Relaxed surfaces of Li4GaAl3Te4Se4 (P1)

Miller indices refer to the conventional cell with roughly a = 6.9 Å, b = 8.4 Å, c = 6.8 Å, alpha = 90.0°, beta = 90.0°, gamma = 90.0°. A slab's termination, or an adsorbate's site, needn't be the most stable one. Unless it was free, the lattice is the bulk crystal's, which may come from another functional.

A (010) slab (6 Al, 2 Ga, 8 Li, 8 Se and 8 Te atoms), relaxed in r2SCAN+rVV10 with the first 16 atoms held:
32
Lattice="6.8356 0 0 0.006 6.8767 0 0 0 29.2089" pbc="T T F"
Se 2.605 4.014 11.341
Al 3.359 6.276 11.358
Te 5.954 6.332 11.45
Li 0.146 3.873 11.595
Li 3.56 2.976 13.387
Te 2.552 0.506 13.54
Ga 6.792 0.564 13.62
Se 6.021 2.848 13.636
Al 6.773 4.007 15.573
Se 6.025 6.269 15.577
Te 2.529 3.927 15.677
Li 3.561 6.387 15.824
Li 0.145 0.443 17.614
Te 5.947 2.907 17.751
Se 2.608 0.563 17.869
Al 3.357 2.827 17.852
Se 6.161 6.407 6.771
Te 2.538 3.754 7.018
Li 3.778 6.23 7.411
Al 0.134 4.467 7.546
Li 0.11 0.43 8.979
Al 3.299 2.864 9.343
Te 5.922 2.886 9.263
Se 2.63 0.55 9.383
Se 2.636 3.978 19.824
Al 3.317 6.29 19.865
Te 5.942 6.284 19.94
Li 0.125 3.825 20.238
Ga 0.135 1 21.652
Li 3.778 2.786 21.792
Te 2.546 0.315 22.182
Se 6.162 2.945 22.45

A (010) slab (6 Al, 2 Ga, 8 Li, 8 Se and 8 Te atoms), relaxed in r2SCAN+rVV10 with the first 16 atoms held:
32
Lattice="6.8356 0 0 0.006 6.8767 0 0 0 29.3542" pbc="T T F"
Li 0.142 0.455 11.357
Te 5.944 2.92 11.494
Se 2.606 0.576 11.612
Al 3.355 2.84 11.595
Se 2.605 4.014 13.527
Al 3.359 6.276 13.544
Te 5.954 6.332 13.636
Li 0.146 3.873 13.781
Li 3.56 2.976 15.573
Te 2.552 0.506 15.726
Ga 6.792 0.564 15.806
Se 6.021 2.848 15.822
Al 6.773 4.007 17.76
Se 6.025 6.269 17.764
Te 2.529 3.927 17.863
Li 3.561 6.387 18.01
Te 2.505 0.129 6.684
Li 3.602 2.532 7.246
Se 6.125 2.859 7.267
Ga 0.364 0.785 7.695
Se 5.986 6.288 9.222
Al 6.764 4.004 9.261
Li 3.413 6.521 9.291
Te 2.544 3.906 9.374
Te 5.963 2.948 19.984
Li 6.834 0.326 20.081
Se 2.576 0.552 20.15
Al 3.349 2.84 20.096
Al 3.779 6.047 21.657
Se 2.705 3.996 22.083
Li 0.174 4.323 22.127
Te 5.918 6.725 22.676

A (100) slab (6 Al, 2 Ga, 8 Li, 8 Se and 8 Te atoms), relaxed in r2SCAN+rVV10 with the first 16 atoms held:
32
Lattice="6.8356 0 0 -0.0029 8.4433 0 0 0 25.749" pbc="T T F"
Al 3.356 1.148 10.569
Te 5.951 1.055 10.625
Se 6.019 5.371 10.568
Li 3.556 5.125 10.686
Li 0.145 3.337 11.622
Se 2.609 3.081 11.742
Ga 6.792 7.331 11.737
Te 2.552 7.411 11.679
Al 3.358 3.102 14.007
Se 6.022 7.318 14.021
Te 5.948 3.203 14.086
Li 3.56 7.567 14.149
Li 0.15 0.918 15.043
Te 2.529 5.278 15.103
Se 2.608 1.171 15.183
Al 6.774 5.382 15.183
Te 6.016 3.309 6.945
Se 6.245 7.366 6.863
Li 3.895 7.656 7.261
Al 3.64 3.249 7.723
Li 0.042 0.93 8.065
Te 2.498 5.444 8.089
Al 6.655 5.557 8.205
Se 2.608 1.221 8.273
Al 3.258 1.342 17.545
Se 6.041 5.445 17.478
Te 5.936 1.235 17.658
Li 3.479 5.174 17.657
Ga 0.248 7.493 18.029
Li 0.512 3.452 18.491
Te 2.621 7.54 18.803
Se 2.868 3.164 18.874

A (01-1) slab (6 Al, 2 Ga, 8 Li, 8 Se and 8 Te atoms), relaxed in r2SCAN+rVV10 with the first 12 atoms held:
32
Lattice="6.8767 0 0 -0.0066 10.8653 0 0 0 24.1842" pbc="T T F"
Se 2.866 4.672 10.422
Se 0.584 10.117 10.418
Ga 0.583 5.146 11.032
Al 2.849 10.574 11.01
Te 6.35 2.929 11.742
Te 3.948 8.362 11.734
Li 6.408 9.125 12.442
Li 3.892 3.69 12.452
Te 2.937 1.261 13.085
Te 0.527 6.717 13.1
Li 0.474 1.805 13.977
Li 2.998 7.232 13.977
Te 0.656 2.14 7.494
Te 2.779 7.564 7.495
Li 1.172 5.082 7.731
Li 2.266 10.515 7.708
Li 2.907 2.708 8.862
Li 0.537 8.132 8.88
Se 4.135 0.611 9.183
Se 6.17 6.042 9.17
Al 6.419 1.322 9.654
Al 3.895 6.745 9.656
Se 6.242 10.505 14.538
Se 4.073 5.05 14.561
Al 3.943 0.061 15.222
Al 6.39 5.49 15.199
Al 2.863 3.471 15.797
Ga 0.586 8.951 15.83
Se 0.54 3.455 15.89
Se 2.924 8.876 15.905
Te 3.936 1.706 17.217
Te 6.362 7.154 17.192

A (1-20) slab (9 Al, 3 Ga, 12 Li, 12 Se and 12 Te atoms), relaxed in r2SCAN+rVV10 with the first 16 atoms held:
48
Lattice="6.8356 0 0 -0.0149 16.1276 0 0 0 23.0635" pbc="T T F"
Li 0.138 3.02 10.73
Se 2.597 6.965 10.851
Te 2.511 11.106 10.88
Ga 6.774 15.048 10.872
Te 2.534 15.14 10.91
Se 2.596 3.033 11.02
Li 0.133 7.201 11.006
Al 6.756 11.092 11.01
Li 3.544 8.933 12.042
Te 5.945 1.001 12.14
Al 3.346 5.045 12.052
Se 6.004 13.094 12.055
Al 3.35 1.097 12.19
Te 5.936 5.03 12.179
Se 6.007 9.163 12.191
Li 3.542 13.115 12.333
Te 2.561 0.89 6.654
Se 2.717 12.77 6.94
Te 2.653 4.927 7.1
Li 0.322 9.065 7.177
Se 2.758 8.934 7.299
Li 0.402 13.117 7.511
Al 0.439 0.842 7.844
Ga 0.275 4.773 7.87
Li 3.38 14.824 8.13
Al 3.262 11.049 8.346
Se 5.978 2.776 8.366
Te 5.95 6.949 8.38
Li 3.38 2.68 8.578
Al 3.285 7.017 8.55
Te 5.903 10.984 8.578
Se 6.014 15.105 8.555
Se 2.619 1.026 14.49
Te 2.491 5.133 14.483
Ga 6.7 9.117 14.515
Li 6.798 13.445 14.478
Al 6.686 5.085 14.712
Te 2.536 9.185 14.655
Se 2.557 13.348 14.708
Li 6.812 1.307 14.927
Al 3.684 11.362 15.183
Al 3.855 15.292 15.196
Li 3.824 3.016 15.562
Se 6.178 7.184 15.787
Li 3.734 7.073 15.855
Te 6.066 11.203 15.964
Se 6.142 3.361 16.117
Te 5.968 15.235 16.403

A (120) slab (9 Al, 3 Ga, 12 Li, 12 Se and 12 Te atoms), relaxed in r2SCAN+rVV10 with the first 16 atoms held:
48
Lattice="6.8356 0 0 0.0091 16.149 0 0 0 23.0329" pbc="T T F"
Li 0.148 3.574 10.725
Al 6.777 7.68 10.85
Se 2.614 15.76 10.841
Te 2.532 7.557 10.896
Te 2.561 11.62 10.881
Se 2.612 3.543 11.006
Ga 6.801 11.628 10.98
Li 0.156 15.508 10.984
Al 3.359 1.531 12.038
Se 6.028 9.605 12.035
Li 3.569 13.806 12.042
Te 5.954 1.53 12.146
Te 5.95 5.603 12.131
Al 3.361 5.483 12.175
Se 6.031 13.567 12.187
Li 3.564 9.577 12.307
Te 2.597 5.701 6.657
Se 2.743 9.946 6.934
Te 2.649 1.634 7.07
Li 0.335 13.659 7.212
Se 2.771 13.783 7.291
Li 0.428 9.583 7.485
Ga 0.478 5.743 7.838
Al 0.277 1.807 7.867
Li 3.413 7.902 8.142
Al 3.276 11.671 8.342
Se 5.992 3.788 8.354
Te 5.958 15.78 8.376
Al 3.298 15.705 8.539
Li 3.399 3.871 8.568
Se 6.045 7.612 8.552
Te 5.922 11.697 8.556
Te 2.524 1.437 14.475
Se 2.627 5.555 14.472
Li 6.822 9.263 14.477
Al 6.719 13.601 14.489
Te 2.546 13.515 14.647
Ga 6.71 1.496 14.676
Se 2.59 9.359 14.684
Li 6.829 5.276 14.887
Al 3.886 7.413 15.179
Al 3.715 11.346 15.164
Li 3.839 3.57 15.541
Se 6.204 15.515 15.75
Li 3.766 15.625 15.827
Te 6.086 11.52 15.957
Se 6.166 3.23 16.096
Te 5.996 7.449 16.389

A (100) slab (6 Al, 2 Ga, 8 Li, 8 Se and 8 Te atoms), relaxed in r2SCAN+rVV10 with the first 16 atoms held:
32
Lattice="6.8356 0 0 -0.0029 8.4433 0 0 0 25.7525" pbc="T T F"
Al 3.358 3.102 10.569
Te 5.948 3.203 10.649
Se 6.022 7.318 10.584
Li 3.56 7.567 10.711
Li 0.15 0.918 11.606
Se 2.608 1.171 11.746
Te 2.529 5.278 11.665
Al 6.774 5.382 11.745
Al 3.362 1.158 14.008
Se 6.025 5.382 14.007
Te 5.957 1.066 14.064
Li 3.562 5.135 14.125
Li 0.151 3.347 15.061
Te 2.558 7.421 15.118
Se 2.615 3.091 15.181
Ga 6.798 7.341 15.176
Se 6.262 5.303 6.846
Te 6.029 0.932 6.924
Li 3.903 5.036 7.264
Al 3.654 0.997 7.713
Li 0.051 3.3 8.085
Te 2.52 7.248 8.107
Ga 6.665 7.133 8.195
Se 2.621 3.023 8.27
Se 6.032 7.267 17.494
Al 3.247 2.925 17.553
Te 5.926 3.044 17.657
Li 3.467 7.541 17.69
Al 0.232 5.24 18.03
Li 0.476 0.833 18.51
Te 2.605 5.168 18.817
Se 2.833 1.109 18.884

A (010) slab (9 Al, 3 Ga, 12 Li, 12 Se and 12 Te atoms), relaxed in r2SCAN+rVV10 with the first 18 atoms held:
48
Lattice="6.8356 0 0 0.006 6.8767 0 0 0 37.7975" pbc="T T F"
Li 0.146 3.873 13.781
Li 3.56 2.976 15.573
Te 2.552 0.506 15.726
Ga 6.792 0.564 15.806
Se 6.021 2.848 15.822
Al 6.773 4.007 17.76
Se 6.025 6.269 17.764
Te 2.529 3.927 17.863
Li 3.561 6.387 18.01
Li 0.145 0.443 19.8
Te 5.947 2.907 19.938
Al 3.357 2.827 20.038
Se 2.608 0.563 20.056
Se 2.608 4.001 21.971
Al 3.362 6.264 21.987
Te 5.957 6.32 22.08
Li 0.149 3.861 22.224
Li 3.563 2.963 24.017
Te 2.54 0.173 6.559
Li 3.637 2.572 7.136
Se 6.157 2.919 7.116
Ga 0.396 0.847 7.553
Al 6.795 4.065 9.108
Se 6.019 6.35 9.082
Li 3.447 6.541 9.166
Te 2.569 3.936 9.266
Li 0.12 0.475 11.255
Te 5.976 3.012 11.348
Se 2.647 0.58 11.493
Al 3.371 2.869 11.493
Se 2.633 4.022 13.456
Al 3.351 6.309 13.485
Te 5.96 6.376 13.606
Te 2.556 0.451 24.201
Ga 6.787 0.523 24.304
Se 6.051 2.828 24.329
Al 6.793 3.97 26.298
Se 6.064 6.255 26.314
Te 2.561 3.826 26.448
Li 3.539 6.359 26.555
Te 5.989 2.909 28.529
Li 0.029 0.295 28.641
Se 2.607 0.485 28.731
Al 3.38 2.771 28.687
Al 3.813 5.978 30.236
Se 2.739 3.928 30.675
Li 0.213 4.277 30.672
Te 5.952 6.673 31.238

A (010) slab (9 Al, 3 Ga, 12 Li, 12 Se and 12 Te atoms), relaxed in r2SCAN+rVV10 with the first 20 atoms held:
48
Lattice="6.8356 0 0 0.006 6.8767 0 0 0 37.6522" pbc="T T F"
Ga 6.792 0.564 13.62
Se 6.021 2.848 13.636
Al 6.773 4.007 15.573
Se 6.025 6.269 15.577
Te 2.529 3.927 15.677
Li 3.561 6.387 15.824
Li 0.145 0.443 17.614
Te 5.947 2.907 17.751
Se 2.608 0.563 17.869
Al 3.357 2.827 17.852
Se 2.608 4.001 19.785
Al 3.362 6.264 19.801
Te 5.957 6.32 19.893
Li 0.149 3.861 20.038
Li 3.563 2.963 21.83
Te 2.555 0.493 21.983
Ga 6.795 0.552 22.063
Se 6.024 2.836 22.079
Al 6.776 3.995 24.017
Se 6.028 6.256 24.021
Se 6.193 6.431 6.662
Te 2.562 3.755 6.837
Li 3.806 6.222 7.281
Al 0.172 4.485 7.412
Li 0.131 0.453 8.875
Te 5.952 2.92 9.142
Se 2.656 0.564 9.241
Al 3.331 2.875 9.163
Se 2.599 4.027 11.135
Al 3.366 6.301 11.226
Te 5.973 6.402 11.375
Li 0.109 3.87 11.527
Li 3.526 3.009 13.281
Te 2.557 0.481 13.457
Te 2.54 3.892 24.198
Li 3.531 6.409 24.375
Li 0.108 0.428 26.133
Te 5.971 2.969 26.278
Al 3.369 2.844 26.425
Se 2.604 0.569 26.509
Se 2.661 3.985 28.405
Al 3.344 6.294 28.482
Te 5.967 6.31 28.509
Li 0.146 3.843 28.79
Ga 0.17 1.014 30.23
Li 3.802 2.776 30.366
Te 2.567 0.311 30.8
Se 6.189 2.965 31.006

A (01-1) slab (9 Al, 3 Ga, 12 Li, 12 Se and 12 Te atoms), relaxed in r2SCAN+rVV10 with the first 21 atoms held:
48
Lattice="6.8767 0 0 -0.0066 10.8653 0 0 0 29.4961" pbc="T T F"
Te 6.35 2.929 11.742
Te 3.948 8.362 11.734
Li 6.408 9.125 12.442
Li 3.892 3.69 12.452
Te 2.937 1.261 13.085
Te 0.527 6.717 13.1
Li 0.474 1.805 13.977
Li 2.998 7.232 13.977
Se 4.035 5.041 14.522
Se 6.292 10.484 14.512
Al 4.038 0.087 15.098
Al 6.298 5.527 15.096
Se 0.596 3.554 15.73
Se 2.872 8.974 15.734
Al 2.861 4.011 16.322
Ga 0.589 9.448 16.344
Te 3.96 1.799 17.046
Te 6.356 7.231 17.054
Li 6.421 2.562 17.754
Li 3.898 7.992 17.764
Te 2.943 5.563 18.397
Te 0.692 2.243 7.453
Te 2.744 7.664 7.456
Li 1.242 5.146 7.803
Li 2.192 10.581 7.778
Li 2.96 2.753 8.82
Li 0.479 8.176 8.834
Se 4.209 0.642 9.132
Se 6.096 6.071 9.125
Al 6.476 1.39 9.601
Al 3.835 6.81 9.606
Se 2.752 4.76 10.327
Se 0.694 10.206 10.315
Ga 0.449 5.183 11.006
Al 2.976 10.61 10.976
Te 0.518 0.088 18.497
Li 3.03 0.694 19.386
Li 0.449 6.153 19.387
Se 6.237 3.946 19.852
Se 4.061 9.333 19.91
Al 3.934 4.373 20.544
Al 6.365 9.76 20.593
Ga 0.57 2.389 21.151
Al 2.855 7.779 21.178
Se 2.909 2.342 21.273
Se 0.534 7.747 21.324
Te 6.342 0.613 22.541
Te 3.952 6 22.558
